Relaxed structures from a DFT study of In on Al's site in Al7BN8 (Cm)

They can include metastable forms and reference structures, such as a clean host or a free molecule. Learned potentials proposed many of the starting structures, and made any amorphous part.

A periodic cell (Al41B6InN48, charge +1, net moment 1 μB), relaxed in HSE06:
96
Lattice="9.7657 0 0.0055 4.8829 -9.1373 0.0027 -0.0177 0 -10.5579" pbc="T T T"
N 8.009 -3.082 -10.552
Al 5.054 -6.116 -10.546
Al 9.894 -3.099 -10.524
Al 9.854 -6.122 -10.436
N 8.107 -6.105 -9.784
N 10.558 -7.657 -9.7
Al 12.404 -7.625 -9.681
Al 2.479 -1.618 -9.698
Al 7.356 -1.57 -9.656
N 5.272 -7.695 -9.604
Al 2.535 -4.642 -9.628
N 5.499 -4.56 -9.65
N 10.449 -4.586 -9.588
N 5.484 -1.591 -9.635
N 10.367 -1.535 -9.64
Al 7.355 -4.435 -9.496
In 7.319 -8.027 -9.153
N 8.53 -6.493 -8.312
Al 10.127 -7.447 -7.938
Al 4.968 -4.558 -7.857
Al 9.772 -1.595 -7.867
Al 4.912 -1.482 -7.869
Al 4.871 -7.62 -7.796
N 12.768 -7.468 -7.752
N 3.091 -4.722 -7.782
Al 9.769 -4.618 -7.847
N 7.869 -1.56 -7.804
N 2.974 -1.487 -7.799
N 7.842 -4.141 -7.704
N 10.341 -9.055 -7.042
Al 12.208 -9.105 -6.969
N 5.583 -6.106 -7.017
Al 7.395 -5.805 -7.015
Al 2.457 -3.138 -6.976
N 10.389 -3.081 -6.987
N 5.656 -2.984 -7.002
B 7.297 -2.921 -6.989
N 0.75 -0.09 -6.988
N 10.724 -6.012 -6.933
B 12.266 -6.049 -6.938
B 2.294 -0.334 -6.907
N 2.93 -0.064 -5.472
N 12.781 -6.09 -5.362
N 7.834 -2.985 -5.367
Al 9.728 -9.131 -5.313
Al 4.89 -6.093 -5.286
N 8.015 -6.087 -5.319
Al 9.902 -6.086 -5.259
N 3.096 -3.07 -5.252
Al 4.969 -3.034 -5.264
Al 9.734 -3.047 -5.274
N 12.837 -9.132 -5.242
Al 0.053 -0.038 -5.236
Al 7.342 -7.616 -4.504
N 5.479 -7.613 -4.385
N 10.337 -7.641 -4.36
Al 12.231 -7.638 -4.361
Al 2.471 -4.553 -4.36
N 5.495 -4.589 -4.376
Al 7.367 -4.565 -4.436
Al 2.461 -1.599 -4.351
N 5.446 -1.482 -4.373
N 10.349 -4.549 -4.336
N 10.355 -1.561 -4.341
Al 7.328 -1.477 -4.343
Al 4.92 -7.675 -2.607
Al 9.832 -7.609 -2.578
N 7.874 -7.461 -2.603
N 7.878 -4.781 -2.565
Al 4.919 -4.553 -2.607
Al 9.832 -4.616 -2.567
Al 4.928 -1.545 -2.591
Al 9.826 -1.545 -2.569
N 12.781 -7.758 -2.523
N 3.012 -4.465 -2.526
N 3.015 -1.676 -2.53
N 7.905 -1.424 -2.52
B 7.206 -6.125 -2.236
N 5.757 -6.119 -1.809
N 5.701 -0.02 -1.771
N 10.377 -6.111 -1.664
Al 12.241 -6.113 -1.691
B 2.446 -3.094 -1.724
N 5.531 -3.065 -1.739
Al 7.36 -3.074 -1.706
N 10.573 -3.08 -1.729
N 0.656 -0.017 -1.725
Al 2.486 -0.018 -1.714
B 7.329 -0.04 -1.731
N 2.994 -3.117 -0.159
N 7.866 -0.067 -0.178
N 12.962 -6.097 -0.011
Al 4.884 -3.07 -0.018
N 3.222 -0.159 -0.043
Al 9.734 -0.071 -0.022
Al 5.09 -0.035 0.003

A periodic cell (Al41B6InN48), relaxed in HSE06:
96
Lattice="9.7657 0 0.0055 4.8829 -9.1373 0.0027 -0.0177 0 -10.5579" pbc="T T T"
Al 5.056 -0.028 -10.552
Al 4.946 -6.076 -10.547
N 12.845 -6.083 -10.545
N 8.02 -3.018 -10.538
Al 9.894 -3.043 -10.535
Al 7.373 -4.502 -9.659
Al 2.499 -1.529 -9.659
N 5.289 -7.639 -9.631
In 7.383 -7.642 -9.624
N 10.35 -7.59 -9.628
Al 12.26 -7.581 -9.64
Al 2.477 -4.604 -9.642
N 5.489 -4.552 -9.64
N 10.369 -4.587 -9.626
N 5.506 -1.568 -9.624
Al 7.373 -1.556 -9.634
N 10.38 -1.49 -9.638
Al 4.956 -4.589 -7.859
Al 9.834 -4.557 -7.851
Al 4.954 -1.524 -7.854
Al 9.852 -1.529 -7.855
Al 4.896 -7.603 -7.83
Al 9.876 -7.636 -7.817
N 12.757 -7.483 -7.769
N 3.037 -4.707 -7.8
N 7.916 -4.453 -7.8
N 7.93 -1.655 -7.795
N 3.038 -1.4 -7.801
N 7.975 -7.769 -7.606
N 5.711 -9.127 -7.008
N 5.542 -6.1 -6.992
N 10.59 -6.082 -7
B 12.208 -6.094 -6.983
Al 2.502 -3.052 -6.99
N 5.713 -3.057 -7.015
B 7.336 -3.047 -6.995
N 10.427 -3.045 -6.994
N 5.552 -0.027 -6.979
Al 7.382 -0.018 -6.968
B 7.352 -9.124 -6.942
Al 7.383 -6.088 -6.937
N 12.745 -6.097 -5.397
N 7.861 -3.046 -5.414
N 2.974 -0.025 -5.368
Al 4.878 -6.094 -5.273
N 3.14 -3.057 -5.269
Al 5.015 -3.049 -5.26
Al 9.761 -3.05 -5.282
Al 0.138 -0.003 -5.252
Al 4.876 -0.011 -5.269
N 8.027 -0.003 -5.25
N 8.018 -6.078 -5.222
Al 9.894 -6.091 -5.245
Al 12.263 -7.652 -4.362
N 5.502 -7.589 -4.354
Al 7.384 -7.583 -4.353
N 10.38 -7.645 -4.359
N 5.494 -4.594 -4.358
Al 7.373 -4.586 -4.365
Al 2.5 -4.54 -4.373
N 10.386 -4.54 -4.359
Al 2.491 -1.582 -4.369
N 10.376 -1.557 -4.356
N 5.503 -1.506 -4.356
Al 7.383 -1.492 -4.366
Al 4.968 -7.624 -2.575
Al 9.839 -7.608 -2.582
Al 4.96 -4.554 -2.58
Al 9.84 -4.576 -2.586
Al 4.956 -1.542 -2.582
Al 9.845 -1.516 -2.578
N 12.814 -7.747 -2.518
N 7.923 -7.487 -2.513
N 7.92 -4.673 -2.541
N 3.043 -4.441 -2.527
N 3.037 -1.685 -2.542
N 7.928 -1.391 -2.521
N 5.726 -0.003 -1.759
N 5.711 -6.084 -1.73
N 10.436 -6.092 -1.738
Al 12.268 -6.092 -1.719
B 7.355 -6.045 -1.728
B 2.463 -3.059 -1.73
N 10.599 -3.05 -1.735
N 5.551 -3.045 -1.712
Al 7.391 -3.035 -1.702
N 0.668 -0.003 -1.714
Al 2.511 -0.031 -1.736
B 7.338 -0.005 -1.736
N 7.92 -5.951 -0.227
N 2.988 -3.078 -0.13
N 3.223 -0.144 -0.066
N 7.833 -0.008 -0.134
Al 9.802 -6.07 -0.019
Al 4.886 -3.049 0.001
Al 9.724 -0.019 -0.01

A periodic cell (Al41B6InN48, charge -1, net moment 1 μB), relaxed in HSE06:
96
Lattice="9.7657 0 0.0055 4.8829 -9.1373 0.0027 -0.0177 0 -10.5579" pbc="T T T"
Al 4.968 -6.077 -10.55
N 12.861 -6.078 -10.542
Al 4.884 -3.052 -10.549
N 8.019 -3.036 -10.527
Al 9.892 -3.044 -10.527
Al 5.048 -0.018 -10.542
N 5.3 -7.641 -9.633
N 10.381 -7.597 -9.63
Al 12.281 -7.583 -9.636
In 7.42 -7.533 -9.565
Al 2.487 -4.6 -9.635
N 5.503 -4.554 -9.64
Al 7.408 -4.566 -9.626
N 10.38 -4.582 -9.625
N 5.507 -1.562 -9.623
Al 7.38 -1.562 -9.63
Al 2.508 -1.507 -9.647
N 10.388 -1.492 -9.635
Al 4.978 -4.584 -7.858
Al 9.807 -4.567 -7.854
Al 9.851 -1.533 -7.85
Al 4.921 -7.608 -7.83
Al 9.847 -7.626 -7.825
N 12.776 -7.473 -7.762
N 3.05 -4.712 -7.793
N 7.935 -1.615 -7.795
Al 4.955 -1.516 -7.849
N 3.044 -1.433 -7.791
N 7.901 -4.326 -7.739
N 7.975 -7.879 -7.526
Al 12.27 -9.135 -6.962
N 5.56 -6.1 -6.999
Al 7.421 -6.091 -7.031
N 10.604 -6.083 -6.999
B 12.221 -6.094 -6.988
Al 2.505 -3.067 -6.983
N 10.431 -3.053 -6.992
N 5.706 -3.037 -7.007
B 7.35 -3.024 -6.988
N 0.824 -0.01 -6.995
N 5.56 -0.017 -6.977
B 2.48 -0.022 -6.912
N 12.76 -6.096 -5.391
N 7.866 -3.014 -5.397
Al 4.897 -6.093 -5.283
N 8.02 -6.073 -5.265
Al 9.893 -6.09 -5.254
N 3.137 -3.06 -5.256
Al 5.013 -3.039 -5.26
Al 9.764 -3.049 -5.28
N 2.977 -0.055 -5.328
Al 4.878 -0.009 -5.269
N 12.91 -9.135 -5.236
Al 0.137 -0.008 -5.247
N 5.507 -7.591 -4.36
Al 7.391 -7.581 -4.384
N 10.387 -7.64 -4.359
Al 12.269 -7.645 -4.359
N 5.496 -4.588 -4.368
Al 7.377 -4.578 -4.406
Al 2.505 -4.546 -4.369
N 10.393 -4.544 -4.359
Al 7.383 -1.484 -4.351
Al 2.49 -1.592 -4.342
N 10.374 -1.561 -4.342
N 5.503 -1.502 -4.344
Al 4.974 -7.621 -2.581
Al 9.843 -7.601 -2.581
N 7.929 -7.489 -2.552
N 7.925 -4.65 -2.594
Al 4.965 -4.551 -2.588
Al 9.842 -4.577 -2.586
Al 4.959 -1.538 -2.571
Al 9.847 -1.514 -2.567
N 12.82 -7.743 -2.516
N 3.049 -4.437 -2.523
N 3.04 -1.681 -2.517
N 7.93 -1.387 -2.507
N 5.707 -6.079 -1.752
B 7.368 -6.029 -1.779
N 5.727 0 -1.75
N 5.558 -9.135 -1.713
N 10.446 -6.089 -1.733
Al 12.275 -6.089 -1.712
B 2.471 -3.049 -1.716
N 5.556 -3.046 -1.711
Al 7.398 -3.047 -1.696
N 10.601 -3.049 -1.728
Al 2.519 -0.006 -1.72
B 7.346 -0.009 -1.722
N 7.928 -5.926 -0.352
N 2.998 -3.067 -0.124
N 7.849 -0.013 -0.137
Al 9.784 -6.074 -0.004
N 3.211 -0.095 -0.039
Al 9.745 -0.016 -0.005

A periodic cell (Al41B6InN48, charge -2), relaxed in HSE06:
96
Lattice="9.7657 0 0.0055 4.8829 -9.1373 0.0027 -0.0177 0 -10.5579" pbc="T T T"
Al 9.734 -6.075 -10.534
N 12.876 -6.078 -10.54
Al 4.895 -3.057 -10.544
N 8.018 -3.057 -10.516
Al 9.89 -3.049 -10.521
Al 5.042 -0.013 -10.536
N 5.311 -7.643 -9.636
N 10.404 -7.607 -9.634
Al 12.29 -7.585 -9.63
Al 2.496 -4.601 -9.629
N 5.513 -4.556 -9.641
Al 7.441 -4.632 -9.588
N 10.398 -4.575 -9.628
N 5.505 -1.561 -9.622
Al 7.38 -1.573 -9.627
Al 2.509 -1.498 -9.64
N 10.388 -1.495 -9.633
In 7.446 -7.465 -9.527
Al 5.003 -4.579 -7.856
Al 9.756 -4.604 -7.87
Al 4.946 -7.614 -7.828
Al 9.792 -7.595 -7.841
N 12.798 -7.468 -7.759
N 3.068 -4.718 -7.789
N 7.928 -1.578 -7.794
N 3.037 -1.466 -7.785
Al 4.945 -1.5 -7.845
Al 9.841 -1.549 -7.847
N 7.87 -4.229 -7.699
N 7.946 -7.965 -7.487
Al 7.463 -6.092 -7.13
N 10.433 -9.132 -6.978
Al 12.261 -9.11 -6.961
N 5.58 -6.1 -7.005
N 10.632 -6.087 -6.994
B 12.233 -6.096 -6.991
Al 2.494 -3.091 -6.982
N 10.42 -3.077 -6.998
N 5.689 -3.011 -6.997
B 7.343 -2.978 -6.976
N 0.809 -0.038 -6.982
B 2.474 -0.065 -6.889
N 12.775 -6.097 -5.383
N 7.862 -2.986 -5.383
Al 4.912 -6.094 -5.296
N 8.022 -6.072 -5.307
Al 9.893 -6.091 -5.266
Al 9.759 -3.056 -5.284
Al 5.001 -3.03 -5.259
N 2.974 -0.082 -5.299
Al 4.872 -0.004 -5.272
N 12.9 -9.13 -5.229
N 3.126 -3.066 -5.247
Al 0.127 -0.017 -5.244
N 5.508 -7.595 -4.369
Al 7.393 -7.58 -4.417
N 10.388 -7.636 -4.358
Al 12.269 -7.638 -4.354
Al 2.505 -4.554 -4.364
N 5.496 -4.583 -4.379
Al 7.378 -4.574 -4.445
N 10.396 -4.549 -4.358
Al 2.482 -1.603 -4.323
N 10.367 -1.569 -4.334
N 5.497 -1.496 -4.337
Al 7.377 -1.477 -4.339
Al 4.973 -7.621 -2.59
Al 9.841 -7.596 -2.58
N 7.929 -7.493 -2.587
N 7.925 -4.633 -2.639
Al 9.839 -4.582 -2.585
Al 4.965 -4.55 -2.598
Al 4.958 -1.537 -2.563
Al 9.843 -1.517 -2.559
N 12.82 -7.743 -2.512
N 3.049 -4.437 -2.52
N 3.039 -1.682 -2.502
N 7.927 -1.387 -2.496
N 5.698 -6.078 -1.776
B 7.373 -6.021 -1.823
N 5.559 -9.134 -1.716
Al 7.405 -9.128 -1.713
N 10.444 -6.089 -1.722
Al 12.273 -6.089 -1.701
Al 7.402 -3.062 -1.689
N 10.6 -3.05 -1.724
B 2.474 -3.046 -1.704
N 5.558 -3.049 -1.713
N 5.725 0.001 -1.746
B 7.349 -0.012 -1.713
N 7.918 -5.922 -0.436
N 3.006 -3.063 -0.122
N 7.858 -0.018 -0.136
Al 5.005 -6.078 0.003
N 3.203 -0.074 -0.028
Al 9.755 -0.015 -0.001

A periodic cell (Al41B6InN48, charge +1, net moment 1 μB), relaxed in HSE06:
96
Lattice="9.7657 0 0.0055 4.8829 -9.1373 0.0027 -0.0177 0 -10.5579" pbc="T T T"
N 12.836 -6.088 -10.545
N 8.023 -3.041 -10.538
Al 9.904 -3.041 -10.536
Al 2.498 -1.534 -9.651
In 7.387 -7.689 -9.565
N 5.31 -7.619 -9.635
N 10.338 -7.597 -9.622
Al 12.254 -7.585 -9.633
Al 2.48 -4.603 -9.638
N 5.48 -4.555 -9.637
N 10.365 -4.589 -9.626
Al 7.343 -4.473 -9.605
N 5.507 -1.573 -9.624
Al 7.376 -1.562 -9.624
N 10.38 -1.484 -9.638
Al 4.955 -1.524 -7.851
Al 9.853 -1.529 -7.851
Al 4.897 -7.599 -7.817
Al 9.887 -7.635 -7.802
N 12.762 -7.488 -7.775
N 3.033 -4.707 -7.8
Al 4.948 -4.587 -7.849
Al 9.838 -4.559 -7.845
N 7.92 -4.459 -7.787
N 7.932 -1.662 -7.79
N 3.039 -1.397 -7.802
N 7.987 -7.76 -7.584
N 5.713 -9.125 -7.009
N 5.543 -6.097 -6.989
N 10.596 -6.082 -6.998
B 12.209 -6.089 -6.978
Al 2.502 -3.051 -6.987
N 5.715 -3.056 -7.014
B 7.333 -3.041 -6.984
N 10.429 -3.045 -6.996
N 5.556 -0.029 -6.979
Al 7.385 -0.023 -6.965
B 7.349 -9.135 -6.928
Al 7.381 -6.081 -6.92
N 12.744 -6.097 -5.399
N 7.861 -3.047 -5.407
N 2.974 -0.026 -5.371
Al 4.876 -6.095 -5.27
N 3.141 -3.058 -5.268
Al 5.015 -3.048 -5.259
Al 9.763 -3.048 -5.283
Al 0.136 -0.004 -5.252
Al 4.879 -0.016 -5.27
N 8.022 -6.079 -5.212
Al 9.898 -6.092 -5.242
N 8.028 -0.005 -5.249
Al 12.26 -7.654 -4.367
N 5.5 -7.591 -4.355
Al 7.378 -7.587 -4.363
N 10.377 -7.648 -4.361
N 5.495 -4.595 -4.356
Al 7.368 -4.589 -4.37
Al 2.497 -4.54 -4.376
N 10.382 -4.54 -4.359
Al 2.49 -1.585 -4.37
N 10.377 -1.557 -4.357
N 5.504 -1.508 -4.355
Al 7.382 -1.491 -4.365
Al 4.959 -7.635 -2.583
Al 9.843 -7.615 -2.588
Al 4.953 -4.551 -2.586
Al 9.858 -4.576 -2.587
Al 4.958 -1.547 -2.586
Al 9.847 -1.518 -2.582
N 12.81 -7.753 -2.518
N 7.918 -7.486 -2.517
N 7.928 -4.688 -2.518
N 3.039 -4.443 -2.527
N 3.038 -1.685 -2.539
N 7.931 -1.393 -2.517
B 7.325 -6.081 -1.793
N 5.727 -0.007 -1.76
N 5.704 -6.091 -1.738
N 10.434 -6.098 -1.74
Al 12.269 -6.098 -1.726
B 2.461 -3.06 -1.736
N 5.549 -3.051 -1.709
N 10.598 -3.05 -1.734
Al 7.384 -3.03 -1.701
N 0.667 -0.004 -1.713
Al 2.504 -0.036 -1.746
B 7.337 -0.007 -1.743
N 7.929 -5.91 -0.288
N 2.985 -3.073 -0.131
N 3.23 -0.127 -0.073
N 7.832 -0.012 -0.126
Al 4.95 -6.066 0
Al 9.854 -6.081 -0.016
Al 4.881 -3.048 0.001
Al 5.091 -0.035 0.001
Al 9.726 -0.018 -0.015

A periodic cell (Al41B6InN48, charge +4), relaxed in HSE06:
96
Lattice="9.7657 0 0.0055 4.8829 -9.1373 0.0027 -0.0177 0 -10.5579" pbc="T T T"
Al 5.045 -0.001 -10.553
Al 12.275 -7.646 -9.882
N 5.262 -7.587 -9.687
N 10.355 -7.552 -9.662
Al 2.469 -4.603 -9.655
Al 7.36 -4.473 -9.694
Al 2.51 -1.532 -9.651
Al 7.357 -1.544 -9.709
In 7.34 -7.591 -9.639
N 10.377 -4.563 -9.615
N 5.474 -4.525 -9.642
N 5.504 -1.543 -9.637
N 10.392 -1.456 -9.606
N 12.619 -7.799 -8.033
Al 4.62 -7.398 -7.999
Al 10.725 -7.524 -7.868
Al 4.934 -4.503 -7.883
Al 9.825 -4.53 -7.87
Al 9.712 -1.684 -7.944
Al 5.072 -1.514 -7.863
N 7.929 -4.418 -7.845
N 7.877 -1.735 -7.808
N 3.026 -4.678 -7.739
N 3.15 -1.483 -7.718
N 6.779 -8.628 -7.366
N 5.568 -8.859 -7.13
N 10.418 -9.103 -6.981
N 5.461 -6.066 -7.041
N 5.735 -3.047 -6.996
B 7.335 -3.03 -6.983
N 10.439 -3.007 -6.984
Al 7.4 -0.147 -6.978
N 10.669 -5.931 -6.928
Al 7.218 -5.744 -6.85
Al 2.503 -3.062 -6.918
B 12.142 -5.648 -6.739
B 2.845 -0.434 -6.736
N 12.744 -6.025 -5.396
N 7.877 -3.066 -5.431
Al 4.871 -6.077 -5.269
N 8.008 -6.122 -5.298
Al 9.768 -3.046 -5.26
N 3.079 -0.115 -5.336
N 8.011 -0.002 -5.271
Al 9.881 -6.08 -5.221
N 3.148 -3.064 -5.223
Al 5.029 -3.053 -5.24
Al 4.987 -0.011 -5.234
Al 0.063 -0.022 -5.132
N 5.52 -7.597 -4.404
Al 7.399 -7.601 -4.354
N 10.383 -7.621 -4.359
Al 12.252 -7.629 -4.364
N 5.529 -4.606 -4.374
N 10.416 -1.551 -4.358
Al 7.39 -1.521 -4.357
Al 7.4 -4.592 -4.33
Al 2.488 -4.503 -4.285
N 10.377 -4.532 -4.344
Al 2.526 -1.63 -4.269
N 5.531 -1.52 -4.348
N 12.834 -7.725 -2.558
Al 4.982 -7.613 -2.583
Al 9.858 -7.599 -2.568
Al 9.85 -4.567 -2.564
Al 4.981 -4.539 -2.59
Al 4.986 -1.536 -2.567
Al 9.859 -1.516 -2.563
N 7.948 -1.398 -2.557
N 7.936 -7.488 -2.527
N 7.938 -4.692 -2.537
N 3.065 -4.412 -2.498
N 3.067 -1.678 -2.481
N 10.619 -9.135 -1.759
N 5.737 -6.074 -1.766
B 7.354 -6.043 -1.764
B 7.356 -0.038 -1.778
N 5.576 -9.131 -1.728
N 10.448 -6.08 -1.735
Al 12.277 -6.07 -1.745
B 2.48 -3.047 -1.706
N 5.574 -3.043 -1.713
Al 7.408 -3.034 -1.718
N 10.624 -3.036 -1.73
Al 2.53 -0.019 -1.717
N 7.926 -5.922 -0.224
N 7.861 -0.053 -0.247
Al 4.969 -6.02 -0.053
N 2.99 -3.062 -0.093
N 12.878 -6.059 -0.01
Al 9.804 -6.04 -0.025
Al 4.885 -3.028 -0.017
N 8.061 -3.007 0.003
Al 9.929 -3.032 0.006
N 3.21 -0.112 0
Al 9.737 -0.007 -0.045

A periodic cell (Al41B6InN48, charge +3, net moment 1 μB), relaxed in HSE06:
96
Lattice="9.7657 0 0.0055 4.8829 -9.1373 0.0027 -0.0177 0 -10.5579" pbc="T T T"
Al 9.948 -6.137 -10.452
N 8.011 -3.096 -10.538
Al 9.892 -3.085 -10.543
N 10.531 -7.674 -9.676
Al 12.379 -7.634 -9.678
Al 2.491 -1.643 -9.711
N 10.384 -1.513 -9.654
N 5.219 -7.679 -9.621
N 8.242 -6.076 -9.555
Al 2.524 -4.636 -9.637
N 5.515 -4.586 -9.642
N 10.425 -4.576 -9.59
N 5.478 -1.607 -9.623
Al 7.354 -1.575 -9.649
In 7.199 -8.047 -9.418
Al 7.347 -4.395 -9.443
N 8.34 -6.724 -8.291
Al 10.111 -7.492 -7.917
Al 4.948 -4.555 -7.855
Al 4.948 -1.487 -7.852
Al 9.794 -1.548 -7.886
Al 4.851 -7.579 -7.792
N 12.75 -7.46 -7.758
N 3.065 -4.699 -7.799
Al 9.835 -4.505 -7.825
N 7.896 -1.565 -7.801
N 2.985 -1.38 -7.778
N 7.904 -4.181 -7.677
N 10.351 -9.067 -7.021
Al 12.214 -9.112 -6.965
N 5.562 -6.09 -7.011
N 10.654 -5.999 -6.975
B 12.236 -6.048 -6.955
Al 7.363 -5.801 -6.962
Al 2.485 -3.113 -6.966
N 5.681 -3.003 -7.005
N 10.427 -3.003 -6.974
B 7.333 -2.942 -6.953
N 0.854 -0.028 -7.018
B 2.289 -0.448 -6.773
N 2.933 -0.082 -5.454
N 12.746 -6.089 -5.394
N 7.842 -2.992 -5.369
N 12.859 -9.135 -5.252
Al 4.866 -6.085 -5.28
N 8.005 -6.099 -5.297
Al 9.888 -6.085 -5.26
N 3.116 -3.071 -5.257
Al 4.991 -3.041 -5.258
Al 9.739 -3.034 -5.264
Al 4.861 -0.008 -5.295
Al 0.068 -0.016 -5.233
Al 7.332 -7.614 -4.48
N 5.474 -7.601 -4.385
N 10.333 -7.641 -4.369
Al 12.227 -7.643 -4.372
Al 2.466 -4.555 -4.371
N 5.495 -4.595 -4.373
Al 7.366 -4.569 -4.417
N 5.462 -1.492 -4.37
N 10.346 -4.545 -4.348
Al 2.466 -1.631 -4.327
Al 7.341 -1.477 -4.342
N 10.365 -1.546 -4.348
Al 4.913 -7.678 -2.611
Al 9.828 -7.619 -2.587
N 7.868 -7.471 -2.589
N 7.877 -4.79 -2.553
Al 4.917 -4.551 -2.611
Al 9.828 -4.617 -2.576
Al 4.941 -1.56 -2.592
Al 9.821 -1.547 -2.578
N 12.776 -7.767 -2.531
N 3.008 -4.469 -2.533
N 3.024 -1.7 -2.53
N 7.905 -1.429 -2.516
B 7.198 -6.127 -2.235
N 5.75 -6.125 -1.797
Al 2.483 -0.05 -1.758
N 5.7 -0.026 -1.78
N 10.37 -6.118 -1.673
Al 12.236 -6.12 -1.718
B 2.445 -3.107 -1.741
N 5.534 -3.075 -1.73
Al 7.36 -3.083 -1.702
N 10.575 -3.082 -1.738
N 0.655 -0.02 -1.726
B 7.317 -0.046 -1.75
N 2.999 -3.133 -0.154
N 7.834 -0.072 -0.174
N 3.246 -0.195 -0.083
Al 9.685 -0.085 -0.054
Al 5.005 -6.09 -0.017
N 12.913 -6.103 -0.013
Al 4.893 -3.084 -0.016
Al 5.123 -0.056 -0.008

A periodic cell (Al41B6InN48, charge +2), relaxed in DD-RSH-CAM:
96
Lattice="9.7657 0 0.0055 4.8829 -9.1373 0.0027 -0.0177 0 -10.5579" pbc="T T T"
N 8.013 -3.087 -10.537
Al 9.898 -3.082 -10.529
Al 9.903 -6.099 -10.412
N 10.541 -7.652 -9.674
Al 12.384 -7.617 -9.668
N 8.183 -6.07 -9.697
Al 2.485 -1.6 -9.698
In 7.23 -7.9 -9.583
N 5.201 -7.677 -9.63
Al 2.535 -4.618 -9.631
N 5.513 -4.566 -9.642
N 10.46 -4.551 -9.577
N 5.482 -1.589 -9.619
Al 7.355 -1.575 -9.645
N 10.376 -1.509 -9.648
Al 7.371 -4.431 -9.462
N 8.335 -6.774 -8.262
Al 10.056 -7.468 -7.925
Al 4.964 -4.555 -7.854
Al 9.795 -1.56 -7.879
Al 4.887 -7.591 -7.803
N 3.084 -4.697 -7.792
Al 9.829 -4.532 -7.832
N 7.896 -1.562 -7.797
Al 4.946 -1.477 -7.849
N 2.983 -1.403 -7.765
N 12.782 -7.462 -7.749
N 7.898 -4.187 -7.685
N 10.354 -9.055 -7.023
Al 12.216 -9.099 -6.969
N 5.573 -6.089 -7.01
B 12.248 -6.056 -6.951
N 10.682 -6.008 -6.969
Al 7.388 -5.834 -7.001
Al 2.482 -3.125 -6.965
N 5.68 -2.996 -7.001
B 7.331 -2.951 -6.964
N 10.421 -3.023 -6.971
N 0.845 -0.051 -6.999
B 2.286 -0.452 -6.782
N 2.935 -0.087 -5.452
N 12.76 -6.091 -5.376
N 7.846 -2.994 -5.366
Al 4.875 -6.087 -5.286
N 8.008 -6.098 -5.307
Al 9.895 -6.087 -5.265
N 3.111 -3.076 -5.252
Al 4.987 -3.04 -5.26
Al 9.74 -3.042 -5.264
Al 4.865 -0.004 -5.299
N 12.854 -9.135 -5.247
Al 0.064 -0.023 -5.232
Al 7.333 -7.613 -4.491
N 5.476 -7.606 -4.386
N 10.334 -7.639 -4.36
Al 12.229 -7.642 -4.366
Al 2.47 -4.559 -4.363
N 5.493 -4.592 -4.374
Al 7.364 -4.574 -4.433
N 5.462 -1.491 -4.369
N 10.349 -4.551 -4.341
Al 2.463 -1.633 -4.333
N 10.362 -1.552 -4.344
Al 7.341 -1.481 -4.345
Al 4.915 -7.676 -2.61
Al 9.829 -7.606 -2.576
N 7.865 -7.47 -2.6
N 7.873 -4.786 -2.564
Al 9.829 -4.619 -2.568
Al 4.918 -4.545 -2.61
Al 4.943 -1.552 -2.59
Al 9.82 -1.548 -2.573
N 12.779 -7.757 -2.526
N 3.01 -4.467 -2.526
N 3.027 -1.697 -2.544
N 7.905 -1.43 -2.519
B 7.195 -6.125 -2.237
N 5.744 -6.121 -1.804
Al 2.485 -0.059 -1.763
N 5.702 -0.019 -1.775
N 10.367 -6.11 -1.654
Al 12.23 -6.113 -1.699
B 2.448 -3.1 -1.726
N 5.535 -3.068 -1.728
Al 7.361 -3.081 -1.696
N 10.575 -3.079 -1.732
N 0.655 -0.02 -1.727
B 7.317 -0.04 -1.738
N 7.838 -0.067 -0.171
N 3.004 -3.105 -0.146
N 3.251 -0.204 -0.102
Al 5.005 -6.078 -0.007
N 12.918 -6.085 -0.008
Al 4.894 -3.067 -0.009
Al 9.688 -0.079 -0.044
Al 5.12 -0.035 0.001
